Relaxed surfaces of GaAl5O9 (P-3)

Miller indices refer to the conventional cell with roughly a = 4.8 Å, c = 13.1 Å. A slab's termination, or an adsorbate's site, needn't be the most stable one. Unless it was free, the lattice is the bulk crystal's, which may come from another functional.

A (01-12) slab (30 Al, 6 Ga and 54 O atoms), relaxed in r2SCAN:
90
Lattice="4.7954 0 0 0 15.4985 0 0 0 23.1896" pbc="T T F"
O 0.714 1.86 6.937
O 1.605 14.666 7.034
O 1.614 4.455 7.068
O 0.763 7.018 7.106
O 1.623 9.569 7.117
O 0.771 12.114 7.099
Ga 2.253 0.94 7.326
Al 0.135 3.533 7.457
Al 2.244 6.126 7.502
Al 0.136 8.684 7.521
Al 2.259 11.238 7.516
Al 0.13 13.775 7.473
O 3.338 2.472 7.942
O 3.856 15.242 7.924
O 3.852 5.022 7.996
O 3.33 7.588 8.022
O 3.852 10.151 8.024
O 3.331 12.713 8.001
Ga 4.767 1.214 8.749
Al 2.419 3.903 8.722
Al 2.407 14.191 8.738
Al 4.768 6.465 8.78
Al 2.409 9.028 8.793
Al 4.778 11.594 8.783
O 0.786 3.132 9.144
O 1.706 0.488 9.194
O 1.644 5.729 9.225
O 0.734 8.298 9.245
O 1.657 10.864 9.241
O 0.736 13.438 9.211
O 4.023 1.34 10.522
O 3.103 3.991 10.453
O 4.045 6.556 10.513
O 3.14 9.123 10.521
O 4.052 11.692 10.508
O 3.147 14.265 10.487
Ga 0.003 3.233 10.849
Al 2.396 0.547 10.887
Al 2.391 5.773 10.903
Al 4.794 8.358 10.913
Al 2.396 10.925 10.908
Al 0.004 13.499 10.887
O 1.46 1.98 11.571
O 0.938 4.697 11.619
O 1.461 7.231 11.611
O 0.934 9.8 11.604
O 1.464 12.375 11.585
O 0.937 14.944 11.579
Al 0.007 0.904 12.286
Ga 2.395 3.444 12.34
Al 0.002 6.13 12.303
Al 2.393 8.677 12.302
Al 0.002 11.25 12.281
Al 2.399 13.817 12.277
O 3.148 0.12 12.676
O 4.09 2.685 12.736
O 3.17 5.337 12.667
O 4.046 7.91 12.703
O 3.141 10.483 12.682
O 4.053 13.052 12.669
O 0.741 11.312 13.948
O 1.663 13.877 13.945
O 0.753 0.948 13.965
O 1.612 3.545 14.045
O 0.692 6.188 13.995
O 1.662 8.737 13.979
Al 2.425 0.212 14.409
Ga 2.426 5.463 14.441
Al 2.415 10.581 14.406
Al 4.784 13.147 14.397
Al 4.774 2.774 14.468
Al 4.786 7.984 14.452
O 3.341 1.655 15.194
O 3.855 4.204 15.247
O 3.862 9.462 15.189
O 3.341 12.024 15.165
O 3.863 14.587 15.167
O 3.337 6.933 15.265
Al 0.154 0.551 15.687
Al 2.263 3.143 15.733
Al 2.268 8.401 15.717
Al 0.139 10.938 15.673
Al 2.262 13.491 15.669
Ga 0.145 5.737 15.863
O 0.784 2.221 16.122
O 1.627 10.061 16.09
O 0.775 12.606 16.072
O 1.635 15.157 16.084
O 0.793 7.509 16.156
O 1.684 4.817 16.252

A (2-1-11) slab (50 Al, 10 Ga and 90 O atoms), relaxed in r2SCAN:
150
Lattice="8.3058 0 0 4.1529 13.3028 0 0 0 26.3651" pbc="T T F"
O 8.43 2.885 6.925
O 3.058 3.199 7.191
O 5.513 3.152 7.215
O 2.75 0.817 7.636
Al 4.256 1.819 7.602
Al 1.565 2.266 7.622
O 5.565 7.219 7.774
Al 7.129 3.414 7.911
O 8.465 7.146 8.035
O 2.621 7.28 8.08
O 5.481 0.627 8.174
Al 4.272 4.137 8.211
Ga 11.221 13.104 8.164
O 0.372 0.526 8.261
Al 9.705 5.885 8.531
Al 6.889 6.426 8.572
O 5.307 11.148 8.586
O 10.793 11.409 8.574
O 7.728 11.462 8.588
Ga 6.255 12.775 8.74
O 8.204 4.806 8.839
Al 4.235 7.619 8.783
O 5.687 4.932 9.003
Al 9.636 8.245 9.017
O 2.808 4.861 9.173
O 4.227 2.59 9.373
Al 6.713 10.129 9.363
Al 3.884 10.49 9.394
O 7.114 2.515 9.499
O 1.37 2.576 9.487
Ga 9.157 11.934 9.601
O 5.273 9.005 9.746
O 11.05 9.132 9.788
O 8.23 9.056 9.899
Al 8.466 1.199 10.012
Al 5.588 1.513 10.07
O 9.654 6.787 10.241
O 6.964 0.191 10.359
Al 2.825 3.214 10.397
Al 8.329 3.751 10.412
O 4.246 6.752 10.384
O 6.794 6.794 10.374
O 4.428 0.148 10.536
O 1.452 0.047 10.579
Al 5.552 5.341 10.792
Al 2.774 5.808 10.93
O 6.89 10.905 10.973
O 3.939 11.041 11.098
O 9.685 11 11.162
O 1.516 4.392 11.33
Al 8.252 7.45 11.253
Al 5.474 7.944 11.291
O 4.053 4.375 11.355
O 6.959 4.359 11.509
Al 11.004 9.611 11.647
O 8.399 2.141 11.655
Al 8.237 10.021 11.738
O 2.94 2.072 11.846
O 5.498 2.089 11.851
Ga 5.572 11.764 11.895
Ga 11.049 12.375 11.938
O 6.988 8.597 12.179
O 9.509 8.624 12.171
Al 4.185 0.611 12.269
O 4.103 8.597 12.348
Al 1.47 1.107 12.408
O 5.516 6.368 12.502
Al 6.977 2.785 12.694
O 2.627 6.331 12.696
O 8.404 6.329 12.701
Al 4.194 3.23 12.819
O 4.321 13.037 12.853
O 6.858 12.997 12.865
Al 9.699 4.893 13.13
O 9.699 12.984 13.083
Al 6.913 5.385 13.235
O 11.066 10.597 13.282
Al 4.112 7.048 13.546
O 8.138 10.543 13.512
O 5.601 10.583 13.5
O 5.679 3.947 13.669
O 8.208 3.949 13.664
Al 9.635 7.493 13.671
O 2.789 3.91 13.863
O 4.203 1.681 14.017
Al 6.836 9.17 13.957
Al 4.121 9.666 14.096
O 1.318 1.681 14.186
O 7.103 1.654 14.194
Ga 9.716 11.206 14.427
O 2.807 8.189 14.514
O 5.366 8.206 14.52
Ga 6.887 11.817 14.47
Al 8.374 0.257 14.627
Al 5.607 0.667 14.718
O 8.212 8.137 14.711
O 9.653 5.919 14.856
O 4.252 5.902 15.01
O 6.79 5.886 15.035
Al 2.832 2.334 15.074
Al 8.36 2.827 15.112
O 11.08 12.58 15.203
O 8.52 12.54 15.267
Al 5.532 4.469 15.435
O 5.569 12.676 15.392
Al 2.753 4.936 15.573
O 3.878 10.13 15.829
O 6.853 10.23 15.786
O 1.512 3.484 15.991
O 4.06 3.526 15.981
Al 8.282 6.527 15.953
Al 5.481 7.064 15.968
O 9.648 10.086 16.006
O 6.958 3.491 16.124
Al 11.024 8.765 16.295
Al 8.146 9.078 16.354
O 8.381 1.222 16.466
O 5.561 1.146 16.577
O 3.033 1.272 16.62
Ga 11.608 11.646 16.764
O 6.936 7.702 16.879
O 9.497 7.763 16.867
Al 1.593 0.149 17.002
O 4.079 7.688 16.993
Al 8.575 13.09 16.971
O 5.498 5.417 17.192
Al 6.976 2.032 17.349
O 2.619 5.346 17.362
O 8.408 5.472 17.526
Al 4.071 2.659 17.582
Ga 6.204 10.806 17.626
Al 1.417 3.852 17.793
Al 6.906 4.393 17.834
O 4.731 12.119 17.777
O 9.972 12.172 17.791
O 7.152 12.432 17.779
O 7.934 9.751 18.104
Al 4.033 6.141 18.154
O 11.131 9.651 18.191
Ga 9.543 10.476 18.201
O 5.685 2.998 18.285
O 8.146 3.132 18.33
Al 9.483 6.864 18.455
O 2.741 3.059 18.591
Al 6.741 8.012 18.743
O 5.556 9.461 18.729
Al 4.05 8.459 18.763
O 2.792 7.126 19.15
O 5.248 7.078 19.174
O 8.182 7.392 19.44

A (2-1-13) slab (50 Al, 10 Ga and 90 O atoms), relaxed in r2SCAN:
150
Lattice="8.3058 0 0 4.1529 14.9317 0 0 0 24.2307" pbc="T T F"
O 5.458 9.529 7.611
O 7.925 9.63 7.632
O 10.964 9.622 7.557
Ga 11.215 11.385 7.645
O 6.818 12.31 7.644
O 12.392 14.706 7.624
O 1.309 4.686 7.654
Al 9.795 6.373 7.696
Al 8.436 1.46 7.753
O 4.176 4.632 7.82
O 6.66 4.625 7.821
O 6.95 14.678 7.822
O 9.431 14.665 7.804
O 4.057 2.233 7.915
O 5.419 7.15 7.912
Al 6.824 8.221 7.944
Al 8.254 13.32 7.936
Al 5.472 3.285 8.002
O 8.219 6.954 8.029
O 9.573 12.012 8.027
O 6.841 1.997 8.1
Al 2.778 3.578 8.137
O 2.889 7.146 8.126
Al 4.103 8.48 8.053
O 4.384 12.181 8.116
Al 5.542 13.632 8.067
O 1.54 2.225 8.169
Ga 6.547 10.747 8.506
Ga 9.34 9.843 8.741
Al 6.674 0 8.81
Al 3.986 0.72 8.808
Al 8.062 4.906 8.823
Al 5.362 5.634 8.81
O 6.976 8.492 9.734
O 5.528 3.57 9.829
O 8.29 13.529 9.773
O 9.74 8.443 9.934
O 4.008 8.548 9.893
O 11.165 13.53 9.91
O 5.433 13.579 9.93
O 8.219 0.998 10.037
Al 1.442 2.096 10.029
O 8.378 3.531 9.962
O 2.643 3.59 9.988
O 9.586 5.929 10.048
Al 2.816 7.047 10.016
O 11.04 11.025 9.995
Al 4.224 12.097 9.984
O 5.642 0.944 10.099
O 7.019 5.875 10.082
O 8.481 10.912 10.094
Al 9.667 12.371 10.128
Al 6.884 2.419 10.201
Al 8.269 7.33 10.169
O 5.563 10.872 10.181
O 2.803 0.897 10.288
O 4.172 5.833 10.277
Ga 5.604 8.952 10.88
Al 6.968 13.969 10.926
Al 4.179 4 10.964
Al 4.159 14.403 11.148
Al 1.379 4.418 11.19
Ga 2.763 9.499 11.151
O 4.182 12.494 11.843
Al 5.493 0.881 11.945
O 1.384 2.503 11.88
Al 6.865 5.833 11.94
O 2.813 7.45 11.85
Al 8.28 10.867 11.905
O 4.271 2.424 12.011
O 6.816 2.355 12.033
O 5.642 7.34 12.014
O 8.164 7.28 11.996
O 9.602 12.341 11.993
O 7.049 12.397 11.975
O 2.857 4.818 12.238
O 6.817 9.818 12.217
O 4.295 9.878 12.234
O 8.188 14.734 12.219
O 5.642 14.803 12.198
Al 2.812 1.345 12.286
O 5.41 4.761 12.255
Al 4.179 6.291 12.326
Al 5.594 11.325 12.29
O 8.276 4.665 12.387
O 9.646 9.708 12.38
O 11.075 14.655 12.351
Al 11.08 12.74 13.041
Al 8.299 2.755 13.083
Ga 9.696 7.659 13.079
Al 5.491 3.189 13.305
Al 8.28 13.159 13.266
Ga 6.855 8.206 13.351
O 5.502 1.329 13.943
O 6.895 6.286 14.05
O 8.287 11.325 13.954
Al 5.575 14.739 14.029
O 2.664 1.282 14.132
Al 2.792 4.787 14.103
O 3.978 6.246 14.137
Al 4.19 9.828 14.061
O 5.44 11.283 14.149
Al 6.863 0.13 14.201
O 8.393 1.228 14.193
Al 8.235 5.061 14.246
O 9.725 6.133 14.236
Al 9.642 10.111 14.215
O 11.179 11.229 14.183
O 9.816 13.568 14.243
O 1.294 3.628 14.321
O 7.026 3.579 14.301
O 8.451 8.61 14.338
O 2.719 8.715 14.297
O 4.081 13.627 14.269
O 6.931 13.588 14.401
O 4.169 3.629 14.458
O 5.482 8.666 14.496
Al 4.319 1.506 15.422
Al 1.632 2.227 15.421
Al 7.097 11.524 15.42
Al 4.396 12.252 15.408
Ga 3.119 7.315 15.489
Ga 5.912 6.411 15.725
O 6.766 0.001 16.062
O 1.464 0.229 16.131
O 8.075 4.977 16.115
O 9.57 10.012 16.104
Al 9.681 13.58 16.094
Al 6.917 3.526 16.164
O 2.886 5.146 16.203
Al 8.355 8.678 16.178
O 4.24 10.204 16.202
Al 6.987 13.873 16.229
Al 4.204 3.838 16.295
Al 5.635 8.937 16.287
O 7.04 10.008 16.319
O 8.402 14.925 16.315
O 3.028 2.493 16.427
O 5.509 2.48 16.409
O 5.799 12.533 16.409
O 8.283 12.526 16.411
Al 8.176 0.766 16.477
Al 10.97 10.785 16.535
O 8.373 2.452 16.606
O 5.64 4.848 16.586
Ga 9.549 5.773 16.586
O 4.534 7.528 16.599
O 7 7.629 16.62
O 11.149 12.472 16.576
O 9.801 7.536 16.674

A (11-23) slab (50 Al, 10 Ga and 90 O atoms), relaxed in r2SCAN:
150
Lattice="8.3058 0 0 -4.1529 14.9317 0 0 0 24.2705" pbc="T T F"
Al -0.181 2.042 7.505
O -0.019 3.732 7.619
O 2.882 13.557 7.587
O 1.442 8.695 7.683
Al 2.644 11.878 7.691
O -0.065 13.641 7.661
Ga 2.758 0.167 7.795
O 4.237 1.245 7.762
O 2.979 3.819 7.804
O 5.46 3.819 7.77
Al 1.219 7.015 7.821
O 4.426 8.747 7.834
O -1.404 8.756 7.839
O -2.567 13.648 7.781
O 1.403 1.533 7.852
O 5.6 6.216 7.931
O 6.777 1.213 8.003
Al 4.17 5.163 8.017
Al -2.697 10.099 8.028
O -1.295 11.172 7.956
Ga 1.373 14.707 8.033
Al 6.867 4.861 8.119
O 2.824 6.464 8.11
O 4.226 11.358 8.11
O -0.186 6.208 8.178
Al -0.014 9.821 8.153
O 1.228 11.167 8.171
Al 4.28 2.754 8.687
Al 1.552 3.447 8.769
Al 5.713 7.736 8.809
Al 3.023 8.445 8.824
Al -1.227 12.733 8.802
Al 4.363 13.344 8.808
O 4.119 4.872 9.838
O 5.535 9.8 9.847
O -1.341 14.689 9.757
Ga 6.832 1.42 9.947
O 1.288 4.855 9.944
O 4.046 14.755 9.906
O 0.134 2.488 10.037
O 2.673 2.461 9.959
O -1.292 4.82 9.972
Al -0.095 6.314 10.042
O 0.12 9.788 9.999
O 2.687 9.832 9.963
Al 1.337 11.292 10.034
O 1.49 14.74 9.972
O 1.434 7.408 10.058
O 4.017 7.488 10.119
O -2.882 12.434 10.104
O 2.865 12.383 10.063
Ga 1.414 0.913 10.223
O 5.418 2.611 10.185
Al 2.767 6.005 10.21
Al 4.18 10.954 10.214
O -1.431 7.53 10.299
O -0.016 12.495 10.272
Al 5.472 4.395 10.942
Al -0.022 14.305 10.95
Al -1.42 9.373 10.971
Al -0.004 3.993 11.149
Al 1.379 8.947 11.178
Al 2.779 13.932 11.162
Ga 2.811 2.624 11.843
O 6.953 0.874 11.89
O -0.027 5.891 11.89
O 1.385 10.868 11.887
Al -2.715 12.49 11.948
O 4.009 0.949 11.989
O 5.407 5.988 12.027
O 2.852 6.05 12.048
Al 4.188 7.534 11.951
O -1.5 10.952 12.011
O 4.259 11.016 12.043
O 1.491 1.056 12.106
O 6.815 3.564 12.164
O -0.106 8.536 12.227
O 1.301 13.502 12.223
O -1.254 13.564 12.243
O 4.297 3.671 12.281
Al -1.438 7.061 12.323
O 5.653 8.6 12.259
Al -0.035 12.018 12.319
Ga 5.495 1.996 12.427
O 1.353 3.746 12.38
O 2.768 8.684 12.384
O 4.18 13.66 12.38
Al 0.004 0.627 13.122
Al 1.374 5.619 13.109
Al 2.774 10.605 13.092
Al 2.833 0.225 13.329
Al 4.175 5.247 13.321
Al -2.733 10.179 13.3
Ga 6.892 3.707 14.047
O 4.169 7.057 13.999
O -2.722 12.022 13.972
O 2.888 2.009 14.085
Al -0.027 8.598 14.057
Al 1.386 13.547 14.061
O -0.134 2.133 14.234
O -1.27 7.118 14.166
O 1.288 7.168 14.208
Al 2.816 8.26 14.236
O 0.136 12.064 14.152
O 2.719 12.144 14.213
Al 4.248 13.238 14.229
O 5.633 2.159 14.312
Ga 1.474 3.2 14.323
O 2.663 4.812 14.298
O 1.466 9.72 14.307
O 4.033 9.764 14.272
O -2.861 14.732 14.299
O 2.864 14.697 14.326
O 0.107 4.796 14.365
O -1.382 9.751 14.423
O 0.034 14.68 14.432
O 5.493 4.863 14.514
Al 1.13 11.106 15.447
Al 6.754 1.173 15.501
Al -0.21 6.207 15.462
Al 5.38 6.819 15.469
Al -1.56 11.815 15.462
Al 4.026 1.867 15.584
O 2.925 8.385 16.1
Al 4.167 9.731 16.117
O 4.339 13.344 16.093
Ga 2.779 4.845 16.237
O -0.073 8.194 16.16
Al -1.456 9.453 16.242
O 1.329 13.088 16.16
Al -2.714 14.691 16.151
O 1.529 3.407 16.268
O 5.448 8.38 16.314
O -1.447 13.336 16.34
Al -0.017 14.388 16.254
O 6.903 3.088 16.418
O -2.749 10.796 16.432
O -0.273 10.805 16.436
Al 2.934 12.537 16.45
O 2.846 0.801 16.501
O 5.327 0.801 16.467
O 4.068 3.375 16.508
Ga 5.548 4.453 16.475
O -1.586 5.904 16.49
O 4.218 5.91 16.609
Al 1.509 7.674 16.579
O 2.711 10.857 16.587
O 0.019 0.888 16.651
O 1.271 5.995 16.684
Al 0.181 2.579 16.765

A (10-11) slab (30 Al, 6 Ga and 54 O atoms), relaxed in r2SCAN:
90
Lattice="4.7954 0 0 2.3977 13.7282 0 0 0 25.389" pbc="T T F"
O 1.107 0.112 6.709
O 3.444 4.591 6.912
O 5.779 9.115 6.936
O 3.61 11.064 7.539
Al 2.476 0.684 7.561
Al 4.87 5.186 7.631
Al 2.432 9.733 7.592
O 3.666 1.976 7.71
O 1.257 6.496 7.731
Ga 2.723 12.712 7.872
Al 2.722 3.502 8.038
Al 5.087 8.008 8.067
O 5.706 12.963 8.232
O 0.953 3.766 8.323
O 3.318 8.328 8.339
O 1.626 1.331 9.039
O 4.041 5.914 9.102
O 6.485 10.46 9.079
Ga 4.819 11.292 9.083
Al 4.855 2.231 9.194
Al 2.44 6.765 9.221
O 3.438 3.53 9.74
O 3.443 12.679 9.698
O 5.824 8.06 9.752
Al 2.409 0.211 10.231
Al 4.794 4.791 10.306
Al 2.397 9.309 10.266
O 4.087 0.988 10.439
O 1.685 5.523 10.485
O 4.061 10.051 10.455
O 0.774 3.143 10.907
O 3.165 7.683 10.935
O 5.608 12.359 10.863
Al 2.436 13.068 11.24
Al 2.418 3.881 11.291
Al 4.813 8.44 11.323
O 1.467 0.605 11.731
O 6.249 9.696 11.736
O 3.853 5.157 11.791
Al 4.795 1.871 12.044
Ga 4.803 11.095 12.031
Al 2.398 6.43 12.089
O 3.113 11.857 12.444
O 3.15 2.65 12.455
O 5.543 7.186 12.484
O 4.048 0.261 12.905
O 1.645 4.796 12.934
O 4.08 9.318 12.945
Al 2.398 1.017 13.3
Al 4.796 5.576 13.345
Ga 2.39 10.08 13.358
O 0.943 2.29 13.598
O 3.329 6.841 13.658
O 5.739 11.478 13.653
Al 2.377 3.566 14.098
Al 4.757 8.107 14.149
Al 2.38 12.735 14.066
O 4.022 4.304 14.482
O 1.585 8.816 14.526
O 4.028 13.492 14.454
O 3.11 1.923 14.904
O 3.132 11.124 14.934
O 5.504 6.458 14.95
Al 4.797 2.655 15.083
Al 4.796 11.866 15.123
Al 2.386 7.236 15.158
O 1.358 3.916 15.649
O 6.164 13.115 15.637
O 3.75 8.496 15.691
Al 2.355 0.682 16.168
Al 4.736 5.216 16.195
O 0.755 1.533 16.287
Ga 2.374 9.883 16.306
O 5.504 10.715 16.31
O 3.17 6.116 16.35
O 3.843 3.681 17.066
O 3.875 12.847 17.05
O 1.487 8.212 17.157
Al 6.902 13.167 17.322
Al 2.074 3.944 17.351
Ga 4.471 8.463 17.517
O 3.539 0.951 17.658
O 1.129 5.47 17.679
Al 4.721 2.26 17.758
Al 2.319 6.763 17.828
O 3.583 10.11 17.85
Al 4.761 11.442 17.797
O 1.351 2.855 18.477
O 6.209 12.06 18.453
O 3.688 7.334 18.68

A (11-20) slab (50 Al, 10 Ga and 90 O atoms), relaxed in r2SCAN:
150
Lattice="8.3058 0 0 0 13.085 0 0 0 25.4028" pbc="T T F"
O 2.901 11.855 6.863
O 8.298 3.314 7.004
O 5.518 7.639 7.038
O 8.156 12.008 7.128
O 5.377 3.396 7.242
O 5.706 11.897 7.21
O 2.91 3.334 7.252
O 0.14 7.593 7.283
O 2.598 7.641 7.28
Ga 1.508 12.51 7.742
Ga 6.948 0.222 7.876
Al 4.14 2.142 7.915
Al 1.339 2.648 7.868
Al 6.964 3.956 7.895
Al 6.865 7.002 7.915
Al 4.166 8.258 7.914
Al 4.174 11.25 7.875
Al 4.163 4.554 8.002
Al 1.348 6.409 8.009
Al 1.395 8.829 8.005
Al 6.922 10.785 7.978
O 2.642 1.128 8.377
O 0.143 1.178 8.552
O 5.662 5.495 8.583
O 8.161 5.456 8.572
O 2.904 9.786 8.559
O 5.41 9.812 8.564
O 5.488 1.161 8.699
O 2.76 5.481 8.809
O 0.011 9.818 8.755
O 6.982 11.96 9.444
O 4.136 3.298 9.471
O 1.372 7.632 9.503
O 4.014 11.978 9.541
O 1.266 3.316 9.602
O 7.023 3.29 9.606
O 4.267 7.617 9.631
O 6.802 7.664 9.626
O 1.504 11.935 9.592
Ga 2.732 0.355 10.166
Al 8.301 1.971 10.232
Al 5.539 2.442 10.317
Al 2.74 4.141 10.346
Al 8.286 4.632 10.277
Al 5.543 6.299 10.288
Al 5.53 8.975 10.272
Al 2.791 10.651 10.273
Al 0.032 11.113 10.327
Ga 5.527 12.779 10.328
Al 2.782 6.79 10.356
Al 8.285 8.471 10.368
O 4.276 1.146 11.019
O 6.807 1.137 10.966
O 1.492 5.465 11.035
O 4.032 5.46 11.037
O 1.273 9.796 11.028
O 7.041 9.804 11.026
O 1.338 1.142 11.185
O 6.919 5.466 11.215
O 4.164 9.797 11.21
O 8.293 3.292 11.778
O 5.54 7.626 11.788
O 2.824 11.931 11.767
O 2.871 3.295 11.984
O 5.416 3.292 11.977
O 0.115 7.63 11.999
O 2.656 7.631 11.995
O 5.641 11.948 12.035
O 8.172 11.946 11.956
Ga 6.898 0.324 12.718
Al 4.15 1.984 12.692
Al 1.366 2.436 12.683
Al 6.916 4.125 12.688
Al 4.142 4.624 12.709
Al 1.386 6.298 12.71
Al 6.92 6.787 12.693
Al 4.164 8.461 12.694
Al 1.39 8.959 12.715
Al 6.94 10.649 12.72
Al 4.156 11.101 12.711
Ga 1.408 12.761 12.685
O 0.134 1.139 13.446
O 2.665 1.137 13.368
O 5.65 5.454 13.408
O 8.191 5.455 13.404
O 2.889 9.793 13.425
O 5.435 9.79 13.419
O 5.482 1.154 13.636
O 2.766 5.459 13.615
O 0.013 9.793 13.625
O 4.142 3.288 14.192
O 1.387 7.619 14.188
O 6.968 11.943 14.217
O 1.265 3.281 14.377
O 7.033 3.289 14.375
O 4.274 7.624 14.366
O 6.814 7.62 14.367
O 1.499 11.948 14.437
O 4.03 11.939 14.384
Al 0.021 4.614 15.035
Al 5.524 6.295 15.047
Ga 2.779 0.306 15.074
Al 8.273 1.972 15.076
Al 5.515 2.434 15.13
Al 2.776 4.11 15.131
Al 2.763 6.786 15.115
Al 0.019 8.453 15.126
Al 5.565 8.944 15.057
Al 2.767 10.643 15.086
Al 0.005 11.113 15.171
Ga 5.574 12.73 15.236
O 6.801 1.15 15.811
O 1.504 5.421 15.777
O 4.039 5.468 15.772
O 1.283 9.795 15.797
O 7.039 9.769 15.801
O 4.292 1.107 15.861
O 6.934 5.453 15.9
O 4.17 9.787 15.932
O 1.324 1.125 15.958
O 8.294 3.267 16.648
O 5.545 7.604 16.594
O 2.818 11.924 16.704
O 2.896 3.273 16.839
O 5.402 3.299 16.844
O 0.144 7.629 16.831
O 2.644 7.59 16.82
O 8.162 11.907 16.851
O 5.664 11.957 17.026
Al 1.384 2.3 17.424
Al 6.91 4.256 17.398
Al 6.958 6.676 17.394
Al 4.143 8.531 17.4
Al 4.132 1.835 17.528
Al 4.14 4.827 17.488
Al 1.441 6.083 17.488
Al 1.342 9.129 17.508
Al 6.967 10.437 17.535
Al 4.166 10.943 17.488
Ga 1.358 12.863 17.527
Ga 6.797 0.575 17.66
O 5.708 5.444 18.122
O 8.166 5.492 18.12
O 2.6 1.188 18.193
O 2.929 9.689 18.161
O 5.396 9.751 18.151
O 0.15 1.077 18.275
O 2.788 5.446 18.365
O 0.008 9.771 18.398
O 5.405 1.23 18.539

A (01-11) slab (30 Al, 6 Ga and 54 O atoms), relaxed in r2SCAN:
90
Lattice="4.7954 0 0 -2.3977 13.7282 0 0 0 26.2841" pbc="T T F"
O 1.714 4.114 7.035
O 3.738 2.125 7.265
Al 0.175 3.425 7.437
O 0.773 6.611 7.775
O -0.921 13.464 7.836
Ga 0.011 0.695 7.979
Al 2.267 5.689 7.982
O 3.859 4.561 8.184
O 1.648 9.055 8.413
Al 2.565 3.113 8.453
Al 0.143 8.155 8.599
O 0.93 2.354 8.701
O 3.345 6.958 8.822
O 0.767 11.497 9.032
Al 2.256 10.57 9.224
Al 0.005 5.74 9.322
Al -0.125 13.041 9.392
O 3.889 0.279 9.533
O 1.638 4.836 9.481
O -0.928 9.414 9.462
Al 2.423 8.152 9.932
O -1.515 11.854 10.088
O 3.168 2.839 10.157
O 0.741 7.306 10.171
Ga 0.022 1.977 10.436
Al -0.003 10.67 10.567
O 1.401 0.564 10.7
O 1.66 9.758 10.804
O -0.73 5.293 10.95
Al 2.421 4.414 11.097
Al 2.331 13.048 11.173
O 0.714 12.238 11.43
O 0.978 3.186 11.531
O 3.146 7.757 11.608
Al 0.005 6.942 11.815
Ga 2.356 1.72 11.906
O 4.079 0.978 12.033
O 1.486 5.638 12.173
O -0.75 10.244 12.249
Al 2.398 9.396 12.437
Al 0.029 4.43 12.563
O 3.202 3.551 12.655
O 0.943 8.14 12.823
O -1.682 12.722 12.89
Al -0.011 11.888 13.052
Al 2.408 6.865 13.232
O -0.715 6.031 13.394
O 1.455 10.613 13.462
O 1.593 1.474 13.629
Al -0.029 0.595 13.722
Al -0.001 9.357 13.847
O 3.148 8.509 14.035
O 0.912 13.115 14.112
O 0.716 4.047 14.251
Ga 2.44 3.305 14.378
Al 2.393 11.811 14.469
O -0.749 10.997 14.676
O 3.817 1.839 14.754
O 1.684 6.516 14.854
Al 0.067 5.706 15.111
Al 2.374 0.612 15.187
O -1.667 13.46 15.334
O 0.737 8.995 15.48
O 3.395 4.461 15.584
Al 2.4 8.083 15.718
Ga -0.022 3.048 15.848
O 1.627 2.186 16.127
O 1.656 11.447 16.113
O -0.882 6.9 16.197
Al -0.026 10.601 16.352
O 3.157 0.189 16.803
O 0.907 4.746 16.751
O -1.47 9.34 16.822
Al 2.523 5.712 16.892
Al 2.392 13.014 16.962
Al 0.141 8.183 17.06
O 1.631 7.256 17.252
O -0.947 11.796 17.462
O 3.866 2.671 17.583
Al 2.254 10.599 17.685
Al 2.231 1.912 17.831
O 0.749 9.698 17.871
O 0.936 0.464 18.1
Ga -0.011 4.33 18.306
Al 0.13 13.064 18.302
O 3.319 5.29 18.448
O 1.625 12.142 18.509
Al -0.175 1.6 18.847
O 1.057 2.901 19.019
O 3.081 0.912 19.249
